Relaxed structures: Fm-3m Al(111) on Cmcm BaPdS2(110)

16 cells of Al(111) on 3 of BaPdS2(110), with [10-1] along [001]; the film is strained by −0.4% and −2.7% in the plane and +1.4% along its normal. The learned potential PET-MAD placed the film on the substrate, for up to three pairs of terminations. DFT then relaxed up to 6 Å on each side of the interface, with the rest of the substrate held and the rest of the film rigid, and the same atoms of each slab alone.

The interface (Al96Ba24Pd24S48), relaxed in r2SCAN+rVV10:
192
Lattice="5.6048 0 0 0 18.9562 0 0 0 50.4" pbc="T T F"
S 4.204 4.353 7.58
S 4.204 10.671 7.58
S 4.204 16.99 7.58
Ba 4.206 1.13 7.79
Ba 4.206 7.449 7.79
Ba 4.206 13.768 7.79
S 1.404 6.271 8.611
S 1.404 12.589 8.611
S 1.404 18.908 8.611
Pd 0.011 4.503 9.456
Pd 2.798 4.508 9.46
Pd 0.011 10.822 9.456
Pd 2.798 10.827 9.46
Pd 0.011 17.14 9.456
Pd 2.798 17.145 9.46
S 4.206 2.796 10.328
S 4.206 9.114 10.328
S 4.206 15.433 10.328
S 1.402 4.587 11.408
S 1.402 10.906 11.408
S 1.402 17.225 11.408
Ba 1.404 1.384 11.512
Ba 1.404 7.703 11.512
Ba 1.404 14.021 11.512
Ba 4.204 4.122 13.216
Ba 4.204 10.44 13.216
Ba 4.204 16.759 13.216
S 4.204 0.945 13.306
S 4.204 7.264 13.306
S 4.204 13.582 13.306
S 1.401 2.681 14.409
S 1.401 8.999 14.409
S 1.401 15.318 14.409
Pd 0 0.95 15.216
Pd 2.802 0.95 15.216
Pd 0 7.269 15.216
Pd 2.802 7.269 15.216
Pd 0 13.588 15.216
Pd 2.802 13.588 15.216
S 4.204 5.538 16.022
S 4.204 11.857 16.022
S 4.204 18.176 16.022
S 1.401 0.955 17.125
S 1.401 7.274 17.125
S 1.401 13.592 17.125
Ba 1.401 4.097 17.215
Ba 1.401 10.416 17.215
Ba 1.401 16.735 17.215
Ba 4.204 0.487 18.936
Ba 4.204 6.806 18.936
Ba 4.204 13.125 18.936
S 4.204 3.629 19.027
S 4.204 9.948 19.027
S 4.204 16.267 19.027
S 1.401 5.365 20.129
S 1.401 11.684 20.129
S 1.401 18.003 20.129
Pd 0 3.634 20.936
Pd 2.802 3.634 20.936
Pd 0 9.953 20.936
Pd 2.802 9.953 20.936
Pd 0 16.272 20.936
Pd 2.802 16.272 20.936
S 4.204 1.904 21.743
S 4.204 8.223 21.743
S 4.204 14.541 21.743
S 1.401 3.639 22.845
S 1.401 9.958 22.845
S 1.401 16.277 22.845
Ba 1.401 0.463 22.935
Ba 1.401 6.781 22.935
Ba 1.401 13.1 22.935
Ba 4.202 9.522 24.52
Ba 4.201 15.81 24.615
Ba 4.201 3.186 24.663
S 4.199 6.363 24.717
S 4.199 12.587 24.963
S 4.199 18.907 24.956
S 1.397 8.282 25.695
S 1.396 14.515 25.718
S 1.397 1.846 25.799
Pd 2.815 6.617 26.655
Pd 5.583 6.618 26.655
Pd 2.801 0.265 26.918
Pd 5.598 0.265 26.918
Pd 2.801 12.979 26.917
Pd 5.596 12.979 26.917
S 4.199 4.88 27.529
S 4.2 17.477 27.997
Ba 1.397 3.743 28.141
Ba 1.396 10.029 28.125
Ba 1.397 16.344 28.061
S 4.199 11.52 28.212
S 1.397 6.839 28.546
S 1.396 13.337 28.793
S 1.397 0.668 28.892
Al 4.2 17.062 30.38
Al 4.2 12.173 30.5
Al 1.398 7.551 30.877
Al 2.817 0.434 30.966
Al 5.584 0.434 30.966
Al 1.397 12.301 31.031
Al 2.858 14.66 31.131
Al 5.542 14.66 31.131
Al 4.2 2.813 31.171
Al 4.2 7.55 31.169
Al 2.808 5.182 31.251
Al 5.593 5.182 31.251
Al 2.807 9.919 31.3
Al 5.593 9.919 31.301
Al 1.398 16.982 31.34
Al 1.398 2.816 31.401
Al 0.009 6.786 33.521
Al 2.787 6.786 33.521
Al 2.804 11.528 33.537
Al 5.597 11.528 33.537
Al 1.398 13.86 33.458
Al 4.2 13.864 33.495
Al 1.398 18.627 33.475
Al 4.2 18.578 33.454
Al 2.825 1.994 33.553
Al 5.576 1.994 33.553
Al 1.398 4.405 33.602
Al 4.2 4.396 33.551
Al 1.398 9.141 33.554
Al 4.2 9.134 33.555
Al 2.811 16.228 33.551
Al 5.59 16.228 33.551
Al 1.398 1.236 35.877
Al 4.2 1.236 35.877
Al 2.799 3.606 35.877
Al 5.601 3.606 35.877
Al 1.398 5.975 35.877
Al 4.2 5.975 35.877
Al 2.799 8.345 35.877
Al 5.601 8.345 35.877
Al 1.398 10.714 35.877
Al 4.2 10.714 35.877
Al 2.799 13.084 35.877
Al 5.601 13.084 35.877
Al 1.398 15.453 35.877
Al 4.2 15.453 35.877
Al 2.799 17.823 35.877
Al 5.601 17.823 35.877
Al 2.799 0.446 38.207
Al 5.601 0.446 38.207
Al 1.398 2.816 38.207
Al 4.2 2.816 38.207
Al 2.799 5.185 38.207
Al 5.601 5.185 38.207
Al 1.398 7.555 38.207
Al 4.2 7.555 38.207
Al 2.799 9.924 38.207
Al 5.601 9.924 38.207
Al 1.398 12.294 38.207
Al 4.2 12.294 38.207
Al 2.799 14.663 38.207
Al 5.601 14.663 38.207
Al 1.398 17.033 38.207
Al 4.2 17.033 38.207
Al 0 2.045 40.53
Al 2.802 2.045 40.53
Al 1.401 4.414 40.53
Al 4.203 4.414 40.53
Al 0 6.784 40.53
Al 2.802 6.784 40.53
Al 1.401 9.153 40.53
Al 4.203 9.153 40.53
Al 0 11.523 40.53
Al 2.802 11.523 40.53
Al 1.401 13.892 40.53
Al 4.203 13.892 40.53
Al 0 16.262 40.53
Al 2.802 16.262 40.53
Al 1.401 18.631 40.53
Al 4.203 18.631 40.53
Al 1.399 1.264 42.873
Al 4.201 1.264 42.873
Al 2.8 3.633 42.873
Al 5.602 3.633 42.873
Al 1.399 6.003 42.873
Al 4.201 6.003 42.873
Al 2.8 8.372 42.873
Al 5.602 8.372 42.873
Al 1.399 10.742 42.873
Al 4.201 10.742 42.873
Al 2.8 13.111 42.873
Al 5.602 13.111 42.873
Al 1.399 15.481 42.873
Al 4.201 15.481 42.873
Al 2.8 17.851 42.873
Al 5.602 17.851 42.873

The strained slab of Fm-3m Al(111) alone (Al96), relaxed in r2SCAN+rVV10:
96
Lattice="5.6048 0 0 0 18.9562 0 0 0 25.6" pbc="T T F"
Al 2.801 0.456 6.926
Al 5.603 0.456 6.926
Al 1.399 2.825 6.926
Al 4.202 2.825 6.926
Al 2.801 5.195 6.926
Al 5.603 5.195 6.926
Al 1.399 7.564 6.926
Al 4.202 7.564 6.926
Al 2.801 9.934 6.926
Al 5.603 9.934 6.926
Al 1.399 12.303 6.926
Al 4.202 12.303 6.926
Al 2.801 14.673 6.926
Al 5.603 14.673 6.926
Al 1.399 17.043 6.926
Al 4.202 17.043 6.926
Al 2.8 2.043 9.287
Al 5.602 2.043 9.287
Al 1.399 4.413 9.287
Al 4.201 4.413 9.287
Al 2.8 6.782 9.287
Al 5.602 6.782 9.287
Al 1.399 9.152 9.287
Al 4.201 9.152 9.287
Al 2.8 11.521 9.287
Al 5.602 11.521 9.287
Al 1.399 13.891 9.287
Al 4.201 13.891 9.287
Al 2.8 16.261 9.287
Al 5.602 16.261 9.287
Al 1.399 18.63 9.287
Al 4.201 18.63 9.287
Al 1.399 1.262 11.635
Al 4.201 1.262 11.635
Al 2.8 3.631 11.635
Al 5.602 3.631 11.635
Al 1.399 6.001 11.635
Al 4.201 6.001 11.635
Al 2.8 8.37 11.635
Al 5.602 8.37 11.635
Al 1.399 10.74 11.635
Al 4.201 10.74 11.635
Al 2.8 13.109 11.635
Al 5.602 13.109 11.635
Al 1.399 15.479 11.635
Al 4.201 15.479 11.635
Al 2.8 17.848 11.635
Al 5.602 17.848 11.635
Al 2.8 0.472 13.964
Al 5.602 0.472 13.964
Al 1.399 2.841 13.964
Al 4.201 2.841 13.964
Al 2.8 5.211 13.964
Al 5.602 5.211 13.964
Al 1.399 7.58 13.964
Al 4.201 7.58 13.964
Al 2.8 9.95 13.964
Al 5.602 9.95 13.964
Al 1.399 12.319 13.964
Al 4.201 12.319 13.964
Al 2.8 14.689 13.964
Al 5.602 14.689 13.964
Al 1.399 17.059 13.964
Al 4.201 17.059 13.964
Al 0 2.07 16.288
Al 2.803 2.07 16.288
Al 1.402 4.44 16.288
Al 4.204 4.44 16.288
Al 0 6.809 16.288
Al 2.803 6.809 16.288
Al 1.402 9.179 16.288
Al 4.204 9.179 16.288
Al 0 11.548 16.288
Al 2.803 11.548 16.288
Al 1.402 13.918 16.288
Al 4.204 13.918 16.288
Al 0 16.287 16.288
Al 2.803 16.287 16.288
Al 1.402 18.657 16.288
Al 4.204 18.657 16.288
Al 1.399 1.289 18.63
Al 4.202 1.289 18.63
Al 2.8 3.659 18.63
Al 5.603 3.659 18.63
Al 1.399 6.029 18.63
Al 4.202 6.029 18.63
Al 2.8 8.398 18.63
Al 5.603 8.398 18.63
Al 1.399 10.768 18.63
Al 4.202 10.768 18.63
Al 2.8 13.137 18.63
Al 5.603 13.137 18.63
Al 1.399 15.507 18.63
Al 4.202 15.507 18.63
Al 2.8 17.876 18.63
Al 5.603 17.876 18.63
